Li2ZrBr6 (P-31m)

Li2ZrBr6 was derived from Li2HfBr6 (P-31m; itself a constructed crystal) by replacing Hf by Zr.

How was it computed?
The geometry is from rev-vdW-DF2 (VASP, 520 eV cutoff) under symmetry constraints. Single-point runs followed with the hybrid HSE06+D3(BJ) (VASP). Values from the machine-learned potential MACE-MPA-0+D3(BJ) follow a separate relaxation.

Computing times, on virtual CPUs of a shared Intel Xeon server
Method | k-points | One run
rev-vdW-DF2 (VASP) | 5×5×4 | not given
TASK (GPAW) | 5×5×4 | 4.1 min on 2 CPUs
RS-DDH (VASP) | 3×3×2 | not given
HSE06+D3(BJ) (VASP) | 3×3×3 | not given
MACE-MPA-0+D3(BJ) | n/a | under 1 s on 1 CPU
One run is the wall time to compute the 9-atom cell from scratch, at fixed geometry with those k-points, plus any analysis of its bands, orbitals and charges, which differs between methods. One run of RS-DDH (VASP) leaves out the run for its permittivity. Semilocal runs correct the energies, forces and stresses of HSE06+D3(BJ) (VASP) for a coarse k-mesh, and a single run's time leaves them out.

The formation energy's elemental references include the Br2 molecule. The HSE06+D3(BJ) k-mesh is coarse, which can put its gap about 0.05 eV off.

Where are the atoms?
The crystal is trigonal (P-31m). Its primitive cell in POSCAR format:
Li2ZrBr6
1.0
6.6598 0 0
-3.3299 5.7676 0
0 0 6.2404
Li Br Zr
2 6 1
Direct
0.3333 0.6667 0
0.6667 0.3333 0
0.3242 0 0.2443
0.6758 0 0.7557
0 0.3242 0.2443
0 0.6758 0.7557
0.6758 0.6758 0.2443
0.3242 0.3242 0.7557
0 0 0

What is known of its stability?
At 0 K, rev-vdW-DF2 finds no imaginary vibration at the zone centre.

What does the calculation predict?
Band gap (eV): rev-vdW-DF2 gives 2.62, HSE06+D3(BJ) gives 3.80
Formation energy (eV/atom): rev-vdW-DF2 gives −1.747, MACE-MPA-0+D3(BJ) gives −1.774
Volume per atom (Å³): rev-vdW-DF2 gives 26.63, MACE-MPA-0+D3(BJ) gives 26.53
Bulk modulus (GPa): rev-vdW-DF2 gives 16, MACE-MPA-0+D3(BJ) gives 19

In rev-vdW-DF2 the gap is indirect; the valence edge is mainly Br p; the conduction edge is mainly Zr d.